Relaxed structures: In0.1875Ga0.8125As0.1875Sb0.8125/GaSb on GaSb(001)

Each layer is strained to the substrate's lattice, and an alloy is one quasirandom cell.

A superlattice of the two layers (As4Ga43In5Sb44), relaxed in r2SCAN:
96
Lattice="8.6394 0 0 0 8.6394 0 0 0 36.6162" pbc="T T T"
In 0.05 0.006 0.745
Ga 0.032 4.301 0.708
Ga 4.298 4.274 0.707
Ga 4.276 0.055 0.789
Sb 6.482 4.223 2.175
Sb 6.413 0.132 2.307
Sb 2.171 4.306 2.281
Sb 2.23 0.018 2.47
In 6.424 6.457 3.802
Ga 2.092 2.237 3.941
Ga 6.549 2.223 3.889
Ga 2.215 6.411 3.882
As 8.616 2.29 5.3
Sb 4.345 2.203 5.398
Sb 0.058 6.37 5.361
Sb 4.266 6.452 5.538
In 0.005 0.112 6.794
Ga 4.312 0.057 6.943
Ga 8.566 4.224 6.891
Ga 4.422 4.27 7.021
Sb 2.15 4.271 8.39
As 6.511 4.276 8.378
Sb 2.201 0.044 8.498
Sb 6.435 0.019 8.48
Ga 6.465 6.336 9.815
Ga 6.537 2.282 9.903
Ga 2.183 6.439 9.897
Ga 2.081 2.203 9.993
As 8.622 2.272 11.298
Sb 8.622 6.369 11.327
Sb 4.316 2.204 11.411
Sb 4.342 6.436 11.451
In 8.627 0.107 12.798
Ga 0.013 4.205 12.836
Ga 4.324 0.043 12.925
Ga 4.304 4.278 13.005
Sb 6.531 4.191 14.408
Sb 2.201 0.027 14.5
Sb 6.429 0.13 14.476
Sb 2.107 4.278 14.476
Ga 2.136 6.466 15.968
In 6.492 6.462 15.98
Ga 2.072 2.162 16.079
Ga 6.569 2.181 16.11
As 0.01 2.149 17.518
Sb 4.312 2.179 17.537
Sb 0.089 6.483 17.597
Sb 4.223 6.459 17.575
Ga 4.298 0.014 19.046
Ga 0.019 0.116 18.983
Ga 0.021 4.197 18.975
Ga 4.293 4.303 19.086
Sb 6.493 0.019 20.518
Sb 6.502 4.3 20.524
Sb 2.143 0.043 20.563
Sb 2.131 4.278 20.576
Ga 2.13 6.482 22.042
Ga 6.508 6.48 22.031
Ga 2.16 2.157 22.127
Ga 6.479 2.158 22.071
Sb 4.322 6.478 23.546
Sb 4.332 2.16 23.612
Sb 8.626 2.159 23.611
Sb 8.636 6.482 23.595
Ga 4.324 4.333 25.109
Ga 8.636 4.323 25.121
Ga 4.324 8.625 25.107
Ga 8.636 8.637 25.12
Sb 2.162 4.324 26.638
Sb 6.478 4.325 26.643
Sb 2.16 8.636 26.633
Sb 6.48 8.634 26.638
Ga 2.159 2.158 28.161
Ga 6.482 2.157 28.16
Ga 2.156 6.483 28.163
Ga 6.485 6.483 28.162
Sb 4.322 2.149 29.68
Sb 8.638 2.161 29.699
Sb 4.324 6.491 29.672
Sb 8.636 6.479 29.692
Ga 4.326 4.325 31.171
Ga 8.634 4.326 31.229
Ga 4.325 8.635 31.217
Ga 8.636 8.633 31.224
Sb 2.19 4.336 32.705
Sb 6.449 4.326 32.735
Sb 2.164 8.625 32.736
Sb 6.477 8.636 32.759
Ga 2.177 2.175 34.204
Ga 6.462 2.171 34.268
Ga 2.194 6.465 34.273
Ga 6.447 6.471 34.288
Sb 0.032 2.232 35.712
Sb 0.008 6.397 35.743
Sb 4.285 2.145 35.78
Sb 4.312 6.5 35.876
